Relaxed structures: β-Al1.5In0.5O3/β-Al0.25In0.25Ga1.5O3 on β-Ga2O3(001)

Each layer is strained to the substrate's lattice, and an alloy is one ordered cell. In a superlattice, the layers' middles were held while the interfaces relaxed.

A superlattice of the two layers (Al18Ga14In8O60), relaxed in r2SCAN:
100
Lattice="12.254 0 0 0 3.039 0 5.7749 0 28.4757" pbc="T T T"
O 8.124 1.52 0.505
O 1.748 0 0.612
Ga 10.949 0 1.206
Ga 4.606 1.52 1.175
O 5.599 0 1.414
O 11.917 1.52 1.52
In 7.675 0 1.843
Al 1.476 1.52 1.759
O 3.278 1.52 2.445
O 9.701 0 2.612
O 1.317 0 3.158
O 7.542 1.52 3.368
Ga 3.163 0 3.847
Ga 9.502 1.52 4.029
O 5.092 0 4.177
O 11.392 1.52 4.356
Ga 6.091 1.52 4.508
Ga 12.375 0 4.62
O 2.814 1.52 5.013
O 9.162 0 5.18
O 6.716 1.52 6.198
O 12.773 0 6.427
Ga 3.219 1.52 6.801
Ga 9.621 0 6.965
O 4.206 0 7.088
O 10.614 1.52 7.231
In 6.289 0 7.543
Al 12.42 1.52 7.551
O 1.969 1.52 8.18
O 8.34 0 8.326
O 12.24 0 8.9
O 6.189 1.52 9.077
Ga 14.105 0 9.576
Ga 8.143 1.52 9.751
O 3.761 0 9.903
O 10.046 1.52 10.058
Ga 4.755 1.52 10.244
Ga 11.022 0 10.336
O 13.736 1.52 10.733
O 7.787 0 10.898
O 5.346 1.52 11.956
O 11.385 0 12.141
Ga 14.187 1.52 12.489
Ga 8.247 0 12.681
O 2.894 0 12.858
O 9.235 1.52 12.912
Al 11.025 1.52 13.247
In 4.987 0 13.324
O 12.869 1.52 13.787
O 7.027 0 14.096
O 10.793 0 14.625
O 4.982 1.52 14.887
In 12.884 0 15.311
Al 6.849 1.52 15.49
O 15.008 0 15.691
O 8.69 1.52 15.715
Al 9.573 0 15.964
Al 3.615 1.52 16.009
O 6.581 0 16.612
O 12.483 1.52 16.643
O 9.952 0 17.703
O 4.069 1.52 17.672
Al 12.963 1.52 18.291
Al 6.977 0 18.353
O 13.824 0 18.595
O 7.854 1.52 18.578
Al 9.687 1.52 18.827
In 15.965 0 19.03
O 11.576 1.52 19.385
O 5.787 0 19.717
O 9.502 0 20.245
O 15.967 1.52 20.576
In 11.579 0 20.932
Al 5.603 1.52 21.134
O 13.719 0 21.366
O 7.435 1.52 21.383
Al 8.313 0 21.618
Al 14.584 1.52 21.685
O 5.338 0 22.263
O 11.228 1.52 22.287
O 15.069 1.52 23.338
O 8.705 0 23.361
Al 11.713 1.52 23.939
Al 5.73 0 24.006
O 6.603 1.52 24.243
O 12.578 0 24.255
Al 8.437 1.52 24.503
In 14.716 0 24.691
O 10.336 1.52 25.053
O 16.806 0 25.379
O 8.254 0 25.903
O 14.724 1.52 26.221
In 10.337 0 26.6
Al 16.645 1.52 26.77
O 12.474 0 27.043
O 6.223 1.52 27.093
Al 7.118 0 27.333
Al 13.357 1.52 27.349
O 16.351 0 27.873
O 9.853 1.52 27.921
